Relaxed surfaces of Co2MnSb (Cmcm)

Miller indices refer to the conventional cell with roughly a = 4.0 Å, b = 14.9 Å, c = 4.0 Å. A slab's termination, or an adsorbate's site, needn't be the most stable one. Unless it was free, the lattice is the bulk crystal's, which may come from another functional.

A (010) slab (8 Co, 4 Mn and 4 Sb atoms, net moment 30.1 μB), relaxed in r2SCAN:
16
Lattice="4.0568 0 0 0 4.0728 0 0 0 26.522" pbc="T T F"
Sb 3.043 0 7.091
Mn 1.014 2.036 7.365
Co 1.014 0 8.86
Co 3.043 2.036 8.861
Co 3.043 0 10.193
Co 1.014 2.036 10.208
Mn 3.043 2.036 11.736
Sb 1.014 0 11.906
Sb 3.043 2.036 14.616
Mn 1.014 0 14.786
Co 3.043 0 16.314
Co 1.014 2.036 16.329
Co 1.014 0 17.661
Co 3.043 2.036 17.662
Mn 3.043 0 19.157
Sb 1.014 2.036 19.431
